Relaxed structures from a DFT study of an adlayer of CH on Co(0001)

They can include metastable forms and reference structures, such as a clean host or a free molecule. Learned potentials proposed many of the starting structures, and made any amorphous part.

A slab (CCo64H, net moment 102.6 μB), relaxed in rev-vdW-DF2 with the first 32 atoms held:
66
Lattice="9.913 0 0 -4.9565 8.5849 0 0 0 22.5" pbc="T T F"
Co 0 1.431 6
Co 2.478 1.431 6
Co 4.957 1.431 6
Co 7.435 1.431 6
Co -1.239 3.577 6
Co 1.239 3.577 6
Co 3.717 3.577 6
Co 6.196 3.577 6
Co -2.478 5.723 6
Co 0 5.723 6
Co 2.478 5.723 6
Co 4.957 5.723 6
Co -3.717 7.87 6
Co -1.239 7.87 6
Co 1.239 7.87 6
Co 3.717 7.87 6
Co 1.239 0.715 8.001
Co 3.717 0.715 8.001
Co 6.196 0.715 8.001
Co 8.674 0.715 8.001
Co 0 2.862 8.001
Co 2.478 2.862 8.001
Co 4.957 2.862 8.001
Co 7.435 2.862 8.001
Co -1.239 5.008 8.001
Co 1.239 5.008 8.001
Co 3.717 5.008 8.001
Co 6.196 5.008 8.001
Co -2.478 7.154 8.001
Co 0 7.154 8.001
Co 2.478 7.154 8.001
Co 4.957 7.154 8.001
Co -0.001 1.426 10.04
Co 2.482 1.428 10.037
Co 4.965 1.429 10.037
Co 7.449 1.425 10.039
Co -1.234 3.574 10.039
Co 1.243 3.581 10.04
Co 3.723 3.573 10.039
Co 6.203 3.582 10.041
Co -2.479 5.714 10.041
Co 0.012 5.714 10.039
Co 2.486 5.722 10.046
Co 4.96 5.721 10.047
Co -3.711 7.867 10.039
Co -1.233 7.863 10.037
Co 1.244 7.867 10.039
Co 3.723 7.863 10.046
Co 1.24 0.719 11.977
Co 3.721 0.713 11.977
Co 6.202 0.717 11.975
Co 8.678 0.693 11.985
Co 0.038 2.84 12.031
Co 7.4 2.834 12.032
Co 2.476 2.859 11.977
Co 4.966 2.86 11.978
Co 1.261 5.016 11.985
Co 3.722 4.999 11.984
Co 6.183 5.015 11.987
Co -1.232 5.051 12.032
Co -2.472 7.147 11.978
Co 0.001 7.148 11.975
Co 2.477 7.155 11.984
Co 4.967 7.155 11.984
C -1.241 3.578 13.166
H -1.25 3.583 14.269

A slab (CCo64H, net moment 102.8 μB), relaxed in rev-vdW-DF2 with the first 32 atoms held:
66
Lattice="9.913 0 0 -4.9565 8.5849 0 0 0 22.5" pbc="T T F"
Co 0 1.431 6
Co 2.478 1.431 6
Co 4.957 1.431 6
Co 7.435 1.431 6
Co -1.239 3.577 6
Co 1.239 3.577 6
Co 3.717 3.577 6
Co 6.196 3.577 6
Co -2.478 5.723 6
Co 0 5.723 6
Co 2.478 5.723 6
Co 4.957 5.723 6
Co -3.717 7.87 6
Co -1.239 7.87 6
Co 1.239 7.87 6
Co 3.717 7.87 6
Co 1.239 0.715 8.001
Co 3.717 0.715 8.001
Co 6.196 0.715 8.001
Co 8.674 0.715 8.001
Co 0 2.862 8.001
Co 2.478 2.862 8.001
Co 4.957 2.862 8.001
Co 7.435 2.862 8.001
Co -1.239 5.008 8.001
Co 1.239 5.008 8.001
Co 3.717 5.008 8.001
Co 6.196 5.008 8.001
Co -2.478 7.154 8.001
Co 0 7.154 8.001
Co 2.478 7.154 8.001
Co 4.957 7.154 8.001
Co 0.007 1.421 10.019
Co 2.484 1.426 10.033
Co 4.962 1.427 10.038
Co 7.44 1.427 10.032
Co 3.724 3.574 10.033
Co 6.2 3.574 10.032
Co -2.478 5.723 10.021
Co 2.49 5.722 10.019
Co 4.962 5.721 10.045
Co -3.712 7.866 10.045
Co -1.234 7.867 10.032
Co 1.245 7.867 10.032
Co 3.723 7.866 10.043
Co -1.233 3.576 10.055
Co 1.244 3.575 10.056
Co 0.004 5.719 10.055
Co 1.239 0.724 11.975
Co 3.719 0.713 11.973
Co 6.201 0.712 11.974
Co 8.681 0.724 11.972
Co 2.494 2.853 11.981
Co 4.96 2.862 11.973
Co 7.425 2.852 11.98
Co 3.71 5.004 11.975
Co 6.211 5.004 11.975
Co -2.467 7.143 11.975
Co 2.475 7.144 11.972
Co 0.004 7.168 11.98
Co 4.961 7.152 11.986
Co 0 2.853 12.057
Co -1.238 5.007 12.06
Co 1.247 5.012 12.057
C 0.01 4.287 13.25
H 0.022 4.28 14.351

A slab (C4Co64H4, net moment 97.9 μB), relaxed in rev-vdW-DF2 with the first 32 atoms held:
72
Lattice="9.913 0 0 -4.9565 8.5849 0 0 0 22.5" pbc="T T F"
Co 0 1.431 6
Co 2.478 1.431 6
Co 4.957 1.431 6
Co 7.435 1.431 6
Co -1.239 3.577 6
Co 1.239 3.577 6
Co 3.717 3.577 6
Co 6.196 3.577 6
Co -2.478 5.723 6
Co 0 5.723 6
Co 2.478 5.723 6
Co 4.957 5.723 6
Co -3.717 7.87 6
Co -1.239 7.87 6
Co 1.239 7.87 6
Co 3.717 7.87 6
Co 1.239 0.715 8.001
Co 3.717 0.715 8.001
Co 6.196 0.715 8.001
Co 8.674 0.715 8.001
Co 0 2.862 8.001
Co 2.478 2.862 8.001
Co 4.957 2.862 8.001
Co 7.435 2.862 8.001
Co -1.239 5.008 8.001
Co 1.239 5.008 8.001
Co 3.717 5.008 8.001
Co 6.196 5.008 8.001
Co -2.478 7.154 8.001
Co 0 7.154 8.001
Co 2.478 7.154 8.001
Co 4.957 7.154 8.001
Co 0.003 1.426 10.005
Co 2.477 1.43 10.028
Co 4.959 1.429 10.025
Co 7.439 1.431 10.028
Co -1.241 3.575 10.034
Co 1.245 3.574 10.032
Co 3.718 3.578 10.028
Co 6.2 3.578 10.029
Co -2.48 5.724 10.006
Co 0.001 5.726 10.034
Co 2.483 5.723 10.005
Co 4.958 5.735 10.044
Co -3.727 7.862 10.044
Co -1.238 7.865 10.029
Co 1.241 7.865 10.028
Co 3.73 7.862 10.041
Co 1.276 0.695 12.02
Co 3.72 0.713 11.962
Co 6.202 0.712 11.963
Co 8.644 0.695 12.019
Co 2.52 2.837 11.964
Co 7.398 2.838 11.966
Co 4.96 2.86 11.962
Co 3.753 4.986 12.02
Co 6.164 4.984 12.021
Co -2.473 7.193 12.021
Co 0.002 7.198 11.966
Co 2.481 7.19 12.019
Co 4.959 7.152 11.982
Co 0.004 2.893 12.081
Co -1.209 4.991 12.081
Co 1.215 4.989 12.081
C 0.003 1.412 13.186
C -2.495 5.733 13.187
C 2.497 5.73 13.186
C -0.001 4.293 13.307
H 0.003 1.314 14.285
H -2.587 5.786 14.285
H 2.581 5.779 14.285
H 0.004 4.29 14.408

A slab (C4Co64H4, net moment 98.1 μB), relaxed in rev-vdW-DF2 with the first 32 atoms held:
72
Lattice="9.913 0 0 -4.9565 8.5849 0 0 0 22.5" pbc="T T F"
Co 0 1.431 6
Co 2.478 1.431 6
Co 4.957 1.431 6
Co 7.435 1.431 6
Co -1.239 3.577 6
Co 1.239 3.577 6
Co 3.717 3.577 6
Co 6.196 3.577 6
Co -2.478 5.723 6
Co 0 5.723 6
Co 2.478 5.723 6
Co 4.957 5.723 6
Co -3.717 7.87 6
Co -1.239 7.87 6
Co 1.239 7.87 6
Co 3.717 7.87 6
Co 1.239 0.715 8.001
Co 3.717 0.715 8.001
Co 6.196 0.715 8.001
Co 8.674 0.715 8.001
Co 0 2.862 8.001
Co 2.478 2.862 8.001
Co 4.957 2.862 8.001
Co 7.435 2.862 8.001
Co -1.239 5.008 8.001
Co 1.239 5.008 8.001
Co 3.717 5.008 8.001
Co 6.196 5.008 8.001
Co -2.478 7.154 8.001
Co 0 7.154 8.001
Co 2.478 7.154 8.001
Co 4.957 7.154 8.001
Co 0 1.429 10.029
Co 2.479 1.446 10.026
Co 4.957 1.43 10.029
Co 7.435 1.446 10.026
Co -1.234 3.576 10.034
Co 1.237 3.575 10.034
Co 3.722 3.576 10.034
Co 6.193 3.575 10.034
Co -2.478 5.739 10.026
Co 0 5.722 10.029
Co 2.479 5.739 10.026
Co 4.957 5.722 10.029
Co -3.72 7.867 10.034
Co -1.234 7.869 10.034
Co 1.237 7.867 10.034
Co 3.722 7.869 10.034
Co 1.28 0.69 12.014
Co 3.673 0.688 12.015
Co 6.237 0.69 12.014
Co 8.63 0.688 12.015
Co 0.002 2.88 12.036
Co 2.479 2.888 11.959
Co 4.959 2.88 12.036
Co 7.436 2.888 11.959
Co -1.283 4.981 12.015
Co 1.281 4.982 12.014
Co 3.673 4.981 12.015
Co 6.237 4.982 12.014
Co -2.478 7.18 11.959
Co 0.002 7.172 12.036
Co 2.479 7.18 11.959
Co 4.959 7.172 12.036
C -0.003 1.386 13.158
C 4.954 1.385 13.158
C -0.002 5.678 13.158
C 4.955 5.678 13.157
H -0.007 1.394 14.261
H 4.95 1.393 14.261
H -0.006 5.685 14.261
H 4.95 5.685 14.26

A slab (C4Co64H4, net moment 98 μB), relaxed in rev-vdW-DF2 with the first 32 atoms held:
72
Lattice="9.913 0 0 -4.9565 8.5849 0 0 0 22.5" pbc="T T F"
Co 0 1.431 6
Co 2.478 1.431 6
Co 4.957 1.431 6
Co 7.435 1.431 6
Co -1.239 3.577 6
Co 1.239 3.577 6
Co 3.717 3.577 6
Co 6.196 3.577 6
Co -2.478 5.723 6
Co 0 5.723 6
Co 2.478 5.723 6
Co 4.957 5.723 6
Co -3.717 7.87 6
Co -1.239 7.87 6
Co 1.239 7.87 6
Co 3.717 7.87 6
Co 1.239 0.715 8.001
Co 3.717 0.715 8.001
Co 6.196 0.715 8.001
Co 8.674 0.715 8.001
Co 0 2.862 8.001
Co 2.478 2.862 8.001
Co 4.957 2.862 8.001
Co 7.435 2.862 8.001
Co -1.239 5.008 8.001
Co 1.239 5.008 8.001
Co 3.717 5.008 8.001
Co 6.196 5.008 8.001
Co -2.478 7.154 8.001
Co 0 7.154 8.001
Co 2.478 7.154 8.001
Co 4.957 7.154 8.001
Co 0 1.427 10
Co 2.477 1.442 10.03
Co 4.957 1.431 10.023
Co 7.436 1.442 10.025
Co -1.237 3.577 10.045
Co 1.243 3.575 10.04
Co 3.707 3.573 10.03
Co 6.196 3.575 10.027
Co -2.48 5.724 10.007
Co 0.001 5.722 10.045
Co 2.481 5.725 10
Co 4.954 5.728 10.036
Co -3.722 7.87 10.036
Co -1.237 7.871 10.027
Co 1.231 7.863 10.025
Co 3.727 7.864 10.04
Co 1.275 0.696 12.015
Co 3.678 0.688 12.014
Co 6.24 0.69 12.014
Co 8.635 0.699 12.019
Co 2.502 2.848 11.967
Co 4.96 2.91 12.014
Co 7.419 2.88 11.968
Co -1.239 5.008 12.049
Co 3.752 4.987 12.015
Co 6.204 5.01 11.959
Co -2.475 7.146 11.959
Co 4.976 7.143 11.979
Co -0.024 7.158 11.968
Co 2.473 7.197 12.019
Co 0.005 2.89 12.091
Co 1.217 4.99 12.091
C 4.956 1.431 13.145
C 0.001 1.401 13.186
C 2.505 5.738 13.186
C -0.019 4.304 13.289
H 4.951 1.436 14.248
H 0.007 1.302 14.285
H 2.593 5.783 14.285
H -0.085 4.342 14.387

A slab (C4Co64H4, net moment 97.9 μB), relaxed in rev-vdW-DF2 with the first 32 atoms held:
72
Lattice="9.913 0 0 -4.9565 8.5849 0 0 0 22.5" pbc="T T F"
Co 0 1.431 6
Co 2.478 1.431 6
Co 4.957 1.431 6
Co 7.435 1.431 6
Co -1.239 3.577 6
Co 1.239 3.577 6
Co 3.717 3.577 6
Co 6.196 3.577 6
Co -2.478 5.723 6
Co 0 5.723 6
Co 2.478 5.723 6
Co 4.957 5.723 6
Co -3.717 7.87 6
Co -1.239 7.87 6
Co 1.239 7.87 6
Co 3.717 7.87 6
Co 1.239 0.715 8.001
Co 3.717 0.715 8.001
Co 6.196 0.715 8.001
Co 8.674 0.715 8.001
Co 0 2.862 8.001
Co 2.478 2.862 8.001
Co 4.957 2.862 8.001
Co 7.435 2.862 8.001
Co -1.239 5.008 8.001
Co 1.239 5.008 8.001
Co 3.717 5.008 8.001
Co 6.196 5.008 8.001
Co -2.478 7.154 8.001
Co 0 7.154 8.001
Co 2.478 7.154 8.001
Co 4.957 7.154 8.001
Co -0.004 1.437 10.039
Co 2.474 1.433 10.033
Co 4.952 1.429 10.024
Co 7.447 1.422 10.035
Co -1.237 3.573 10.014
Co 1.232 3.575 10.03
Co 3.727 3.569 10.024
Co 6.205 3.58 10.026
Co -2.474 5.716 10.046
Co 0.007 5.721 10.031
Co 2.479 5.721 10.027
Co 4.952 5.727 10.025
Co -3.707 7.867 10.006
Co -1.244 7.872 10.045
Co 1.243 7.871 10
Co 3.72 7.874 10.035
Co 1.201 0.678 12.009
Co 3.736 0.733 12.036
Co 8.695 0.7 11.974
Co 6.188 0.754 12.012
Co 0.02 2.849 12.034
Co 7.403 2.84 12.021
Co 2.481 2.912 12.015
Co 4.983 2.866 11.958
Co 1.287 4.986 11.96
Co 3.719 5.003 11.959
Co 6.158 5.015 11.968
Co -2.482 7.119 12.044
Co 2.514 7.134 12.02
Co 4.969 7.161 11.957
Co -1.23 5.034 12.095
Co -0.021 7.145 12.081
C 2.422 1.46 13.156
C -1.26 3.56 13.199
C 1.261 7.885 13.185
C -1.239 6.451 13.285
H 2.434 1.448 14.259
H -1.254 3.458 14.297
H 1.35 7.927 14.283
H -1.307 6.503 14.383

A slab (C6Co64H6, net moment 94.1 μB), relaxed in rev-vdW-DF2 with the first 32 atoms held:
76
Lattice="9.913 0 0 -4.9565 8.5849 0 0 0 22.5" pbc="T T F"
Co 0 1.431 6
Co 2.478 1.431 6
Co 4.957 1.431 6
Co 7.435 1.431 6
Co -1.239 3.577 6
Co 1.239 3.577 6
Co 3.717 3.577 6
Co 6.196 3.577 6
Co -2.478 5.723 6
Co 0 5.723 6
Co 2.478 5.723 6
Co 4.957 5.723 6
Co -3.717 7.87 6
Co -1.239 7.87 6
Co 1.239 7.87 6
Co 3.717 7.87 6
Co 1.239 0.715 8.001
Co 3.717 0.715 8.001
Co 6.196 0.715 8.001
Co 8.674 0.715 8.001
Co 0 2.862 8.001
Co 2.478 2.862 8.001
Co 4.957 2.862 8.001
Co 7.435 2.862 8.001
Co -1.239 5.008 8.001
Co 1.239 5.008 8.001
Co 3.717 5.008 8.001
Co 6.196 5.008 8.001
Co -2.478 7.154 8.001
Co 0 7.154 8.001
Co 2.478 7.154 8.001
Co 4.957 7.154 8.001
Co -0.004 1.432 10.048
Co 2.478 1.432 10.001
Co 4.954 1.43 10.023
Co 7.45 1.422 10.007
Co -1.243 3.576 10
Co 1.235 3.572 10.012
Co 3.731 3.569 10.025
Co 6.195 3.58 10.023
Co -2.483 5.725 10.04
Co 0.006 5.72 10.023
Co 2.481 5.73 10.012
Co 4.955 5.723 10.001
Co -3.711 7.866 10
Co -1.243 7.873 10.04
Co 1.238 7.874 10
Co 3.714 7.872 10.048
Co 1.291 4.978 11.937
Co 3.74 0.733 12.025
Co 6.203 0.759 11.999
Co 4.982 2.847 11.953
Co 7.4 2.833 11.998
Co 0.019 2.878 12.022
Co 2.471 2.902 12.006
Co 3.679 4.994 12.006
Co 6.192 4.979 12.025
Co -2.437 7.13 12.035
Co 2.474 7.13 12.022
Co 1.226 0.696 12.07
Co 8.696 0.703 12.051
Co -1.24 5.028 12.082
Co -0.017 7.145 12.082
Co 4.967 7.176 12.07
C 2.467 1.47 13.185
C -1.282 3.557 13.186
C 4.917 5.714 13.185
C 1.235 7.916 13.186
C -1.223 6.429 13.28
C -4.937 8.574 13.274
H 2.561 1.501 14.284
H -1.258 3.442 14.283
H 4.937 5.616 14.284
H 1.345 7.954 14.283
H 9.862 0.029 14.373
H -1.312 6.481 14.377

A slab (C6Co64H6, net moment 94.5 μB), relaxed in rev-vdW-DF2 with the first 32 atoms held:
76
Lattice="9.913 0 0 -4.9565 8.5849 0 0 0 22.5" pbc="T T F"
Co 0 1.431 6
Co 2.478 1.431 6
Co 4.957 1.431 6
Co 7.435 1.431 6
Co -1.239 3.577 6
Co 1.239 3.577 6
Co 3.717 3.577 6
Co 6.196 3.577 6
Co -2.478 5.723 6
Co 0 5.723 6
Co 2.478 5.723 6
Co 4.957 5.723 6
Co -3.717 7.87 6
Co -1.239 7.87 6
Co 1.239 7.87 6
Co 3.717 7.87 6
Co 1.239 0.715 8.001
Co 3.717 0.715 8.001
Co 6.196 0.715 8.001
Co 8.674 0.715 8.001
Co 0 2.862 8.001
Co 2.478 2.862 8.001
Co 4.957 2.862 8.001
Co 7.435 2.862 8.001
Co -1.239 5.008 8.001
Co 1.239 5.008 8.001
Co 3.717 5.008 8.001
Co 6.196 5.008 8.001
Co -2.478 7.154 8.001
Co 0 7.154 8.001
Co 2.478 7.154 8.001
Co 4.957 7.154 8.001
Co 0.003 1.432 9.963
Co 2.476 1.429 10.04
Co 4.958 1.428 9.983
Co 7.44 1.43 10.038
Co -1.239 3.575 10.031
Co 1.244 3.576 10.032
Co 3.717 3.579 10.018
Co 6.199 3.581 10.02
Co -2.477 5.721 9.98
Co 0.002 5.721 10.013
Co 2.483 5.721 9.977
Co 4.959 5.733 10.023
Co -3.72 7.87 10.04
Co -1.247 7.871 10.027
Co 1.25 7.871 10.024
Co 3.723 7.869 10.039
Co 4.96 2.841 11.943
Co 0.003 7.191 11.932
Co 3.726 0.71 12.042
Co 6.196 0.712 12.038
Co 2.528 2.856 11.96
Co 7.393 2.858 11.96
Co 3.754 4.985 12.002
Co 6.17 4.988 12.006
Co 4.961 7.122 11.959
Co 1.258 0.707 12.082
Co 8.664 0.707 12.082
Co 0.004 2.878 12.076
Co -1.211 4.997 12.074
Co 1.222 4.999 12.074
Co -2.474 7.174 12.085
Co 2.481 7.174 12.084
C -2.501 5.7 13.215
C 2.518 5.697 13.212
C 2.493 0.012 13.279
C 7.424 0.015 13.276
C 0.008 1.432 13.257
C 0.004 4.287 13.293
H -2.599 5.648 14.312
H 2.616 5.644 14.309
H 2.564 0.046 14.377
H 7.357 0.049 14.374
H 0.003 1.43 14.358
H 0.011 4.287 14.394

A slab (C6Co64H6, net moment 94.6 μB), relaxed in rev-vdW-DF2 with the first 32 atoms held:
76
Lattice="9.913 0 0 -4.9565 8.5849 0 0 0 22.5" pbc="T T F"
Co 0 1.431 6
Co 2.478 1.431 6
Co 4.957 1.431 6
Co 7.435 1.431 6
Co -1.239 3.577 6
Co 1.239 3.577 6
Co 3.717 3.577 6
Co 6.196 3.577 6
Co -2.478 5.723 6
Co 0 5.723 6
Co 2.478 5.723 6
Co 4.957 5.723 6
Co -3.717 7.87 6
Co -1.239 7.87 6
Co 1.239 7.87 6
Co 3.717 7.87 6
Co 1.239 0.715 8.001
Co 3.717 0.715 8.001
Co 6.196 0.715 8.001
Co 8.674 0.715 8.001
Co 0 2.862 8.001
Co 2.478 2.862 8.001
Co 4.957 2.862 8.001
Co 7.435 2.862 8.001
Co -1.239 5.008 8.001
Co 1.239 5.008 8.001
Co 3.717 5.008 8.001
Co 6.196 5.008 8.001
Co -2.478 7.154 8.001
Co 0 7.154 8.001
Co 2.478 7.154 8.001
Co 4.957 7.154 8.001
Co 0.002 1.433 10.027
Co 2.479 1.434 10.026
Co 4.959 1.433 10.027
Co 7.435 1.434 10.026
Co -1.238 3.582 10.043
Co 1.241 3.58 9.979
Co 3.718 3.582 10.043
Co 6.197 3.58 9.979
Co -2.471 5.719 10.034
Co -0.007 5.717 10.031
Co 2.486 5.719 10.034
Co 4.949 5.717 10.031
Co -3.716 7.876 10.014
Co -1.237 7.868 9.995
Co 1.241 7.876 10.014
Co 3.719 7.868 9.995
Co 1.242 0.691 11.943
Co 6.199 0.691 11.943
Co -1.237 5.03 11.968
Co 1.239 5.044 12.013
Co 3.719 5.03 11.968
Co 6.195 5.044 12.012
Co -2.511 7.138 12.008
Co 0.044 7.133 12.005
Co 2.445 7.138 12.007
Co 5.001 7.133 12.005
Co 3.721 0.745 12.076
Co 8.678 0.745 12.076
Co -0.017 2.846 12.076
Co 2.501 2.849 12.075
Co 4.939 2.846 12.077
Co 7.458 2.849 12.075
C 1.241 3.607 13.214
C 6.198 3.607 13.214
C -1.23 7.839 13.175
C 3.726 7.839 13.175
C -1.24 2.156 13.299
C 3.717 2.155 13.299
H 1.239 3.714 14.312
H 6.196 3.714 14.312
H -1.224 7.739 14.273
H 3.733 7.738 14.273
H -1.237 2.151 14.4
H 3.719 2.151 14.4

A slab (C6Co64H6, net moment 94.5 μB), relaxed in rev-vdW-DF2 with the first 32 atoms held:
76
Lattice="9.913 0 0 -4.9565 8.5849 0 0 0 22.5" pbc="T T F"
Co 0 1.431 6
Co 2.478 1.431 6
Co 4.957 1.431 6
Co 7.435 1.431 6
Co -1.239 3.577 6
Co 1.239 3.577 6
Co 3.717 3.577 6
Co 6.196 3.577 6
Co -2.478 5.723 6
Co 0 5.723 6
Co 2.478 5.723 6
Co 4.957 5.723 6
Co -3.717 7.87 6
Co -1.239 7.87 6
Co 1.239 7.87 6
Co 3.717 7.87 6
Co 1.239 0.715 8.001
Co 3.717 0.715 8.001
Co 6.196 0.715 8.001
Co 8.674 0.715 8.001
Co 0 2.862 8.001
Co 2.478 2.862 8.001
Co 4.957 2.862 8.001
Co 7.435 2.862 8.001
Co -1.239 5.008 8.001
Co 1.239 5.008 8.001
Co 3.717 5.008 8.001
Co 6.196 5.008 8.001
Co -2.478 7.154 8.001
Co 0 7.154 8.001
Co 2.478 7.154 8.001
Co 4.957 7.154 8.001
Co 0.003 1.428 9.984
Co 2.481 1.433 10.034
Co 4.96 1.428 9.984
Co 7.437 1.433 10.034
Co -1.232 3.568 10.025
Co 1.236 3.568 10.025
Co 3.725 3.568 10.024
Co 6.193 3.568 10.025
Co -2.476 5.735 9.996
Co 0.002 5.714 10.019
Co 2.481 5.735 9.996
Co 4.959 5.714 10.018
Co -3.714 7.866 10.036
Co -1.237 7.867 10.038
Co 1.243 7.866 10.036
Co 3.719 7.867 10.038
Co 2.481 2.906 11.949
Co 7.438 2.906 11.949
Co 0.003 2.876 12.028
Co 4.959 2.876 12.028
Co -1.286 4.985 11.995
Co 1.291 4.984 11.995
Co 3.671 4.985 11.995
Co 6.247 4.984 11.995
Co 0.005 7.142 12.028
Co 4.961 7.143 12.028
Co -2.472 7.173 12.036
Co 2.485 7.173 12.036
Co 1.256 0.698 12.081
Co 3.711 0.702 12.08
Co 6.212 0.698 12.081
Co 8.667 0.702 12.08
C 0.001 5.637 13.144
C 4.958 5.638 13.144
C 0.006 1.437 13.228
C 4.963 1.437 13.228
C 2.486 0.008 13.273
C 7.442 0.008 13.274
H -0.001 5.683 14.246
H 4.956 5.684 14.246
H 0.004 1.549 14.325
H 4.961 1.549 14.325
H -2.466 8.488 14.37
H 2.49 8.488 14.371

A slab (C8Co64H8, net moment 89.9 μB), relaxed in rev-vdW-DF2 with the first 32 atoms held:
80
Lattice="9.913 0 0 -4.9565 8.5849 0 0 0 22.5" pbc="T T F"
Co 0 1.431 6
Co 2.478 1.431 6
Co 4.957 1.431 6
Co 7.435 1.431 6
Co -1.239 3.577 6
Co 1.239 3.577 6
Co 3.717 3.577 6
Co 6.196 3.577 6
Co -2.478 5.723 6
Co 0 5.723 6
Co 2.478 5.723 6
Co 4.957 5.723 6
Co -3.717 7.87 6
Co -1.239 7.87 6
Co 1.239 7.87 6
Co 3.717 7.87 6
Co 1.239 0.715 8.001
Co 3.717 0.715 8.001
Co 6.196 0.715 8.001
Co 8.674 0.715 8.001
Co 0 2.862 8.001
Co 2.478 2.862 8.001
Co 4.957 2.862 8.001
Co 7.435 2.862 8.001
Co -1.239 5.008 8.001
Co 1.239 5.008 8.001
Co 3.717 5.008 8.001
Co 6.196 5.008 8.001
Co -2.478 7.154 8.001
Co 0 7.154 8.001
Co 2.478 7.154 8.001
Co 4.957 7.154 8.001
Co 0.008 1.426 10.005
Co 2.474 1.43 10.024
Co 4.956 1.431 9.976
Co 7.433 1.435 10.024
Co -1.244 3.576 10.024
Co 1.239 3.577 9.975
Co 3.716 3.581 10.024
Co 6.204 3.572 10.005
Co -2.479 5.723 9.976
Co -0.001 5.728 10.024
Co 2.486 5.719 10.005
Co 4.952 5.722 10.024
Co -3.719 7.874 10.024
Co -1.231 7.865 10.005
Co 1.235 7.869 10.024
Co 3.717 7.87 9.975
Co 1.287 0.688 12.032
Co 6.197 0.715 12.003
Co 7.482 2.834 12.032
Co 2.479 2.861 12.003
Co -1.238 5.007 12.003
Co 3.765 4.98 12.031
Co 0.048 7.127 12.032
Co 4.957 7.153 12.003
Co 3.71 0.703 12.063
Co 8.682 0.728 12.062
Co -0.007 2.849 12.062
Co 4.964 2.874 12.062
Co 1.247 5.02 12.062
Co 6.189 4.995 12.063
Co 2.471 7.141 12.063
Co -2.471 7.166 12.062
C 4.961 1.429 13.209
C 1.243 3.574 13.209
C -2.474 5.721 13.209
C 3.721 7.867 13.209
C -1.205 2.127 13.264
C 4.99 4.273 13.264
C 1.273 6.419 13.264
C -2.445 8.565 13.264
H 5.08 1.359 14.303
H 1.364 3.505 14.303
H -2.354 5.651 14.303
H 3.842 7.798 14.303
H 2.427 0.03 14.362
H 8.623 2.175 14.362
H 4.905 4.322 14.361
H 1.187 6.467 14.362

A slab (C8Co64H8, net moment 91.1 μB), relaxed in rev-vdW-DF2 with the first 32 atoms held:
80
Lattice="9.913 0 0 -4.9565 8.5849 0 0 0 22.5" pbc="T T F"
Co 0 1.431 6
Co 2.478 1.431 6
Co 4.957 1.431 6
Co 7.435 1.431 6
Co -1.239 3.577 6
Co 1.239 3.577 6
Co 3.717 3.577 6
Co 6.196 3.577 6
Co -2.478 5.723 6
Co 0 5.723 6
Co 2.478 5.723 6
Co 4.957 5.723 6
Co -3.717 7.87 6
Co -1.239 7.87 6
Co 1.239 7.87 6
Co 3.717 7.87 6
Co 1.239 0.715 8.001
Co 3.717 0.715 8.001
Co 6.196 0.715 8.001
Co 8.674 0.715 8.001
Co 0 2.862 8.001
Co 2.478 2.862 8.001
Co 4.957 2.862 8.001
Co 7.435 2.862 8.001
Co -1.239 5.008 8.001
Co 1.239 5.008 8.001
Co 3.717 5.008 8.001
Co 6.196 5.008 8.001
Co -2.478 7.154 8.001
Co 0 7.154 8.001
Co 2.478 7.154 8.001
Co 4.957 7.154 8.001
Co -0.002 1.432 10.024
Co 2.482 1.431 10.022
Co 4.955 1.432 10.025
Co 7.438 1.431 10.021
Co -1.237 3.574 10.022
Co 1.242 3.576 9.962
Co 3.719 3.574 10.022
Co 6.198 3.576 9.961
Co -2.479 5.724 10.026
Co 0.003 5.724 10.021
Co 2.477 5.724 10.025
Co 4.96 5.723 10.022
Co -3.716 7.867 10.021
Co -1.237 7.868 9.961
Co 1.24 7.867 10.021
Co 3.719 7.868 9.962
Co 1.242 0.713 11.929
Co 6.199 0.713 11.93
Co -1.236 5.006 11.931
Co 3.721 5.006 11.93
Co 3.719 0.731 12.073
Co 8.677 0.732 12.073
Co 2.501 2.849 12.067
Co 7.456 2.849 12.066
Co -0.012 2.851 12.072
Co 4.944 2.851 12.073
Co 1.242 5.024 12.072
Co 6.197 5.024 12.073
Co -2.492 7.144 12.073
Co 0.021 7.142 12.067
Co 2.465 7.144 12.072
Co 4.978 7.142 12.068
C 1.249 3.572 13.248
C 6.206 3.571 13.248
C -1.23 7.864 13.248
C 3.726 7.864 13.248
C -1.238 2.147 13.289
C 3.719 2.145 13.29
C -3.716 6.437 13.29
C 1.24 6.438 13.289
H -1.238 2.146 14.39
H 3.721 2.143 14.391
H 1.249 3.572 14.35
H 6.207 3.572 14.35
H -3.713 6.435 14.391
H 1.242 6.437 14.39
H -1.23 7.864 14.35
H 3.725 7.864 14.35
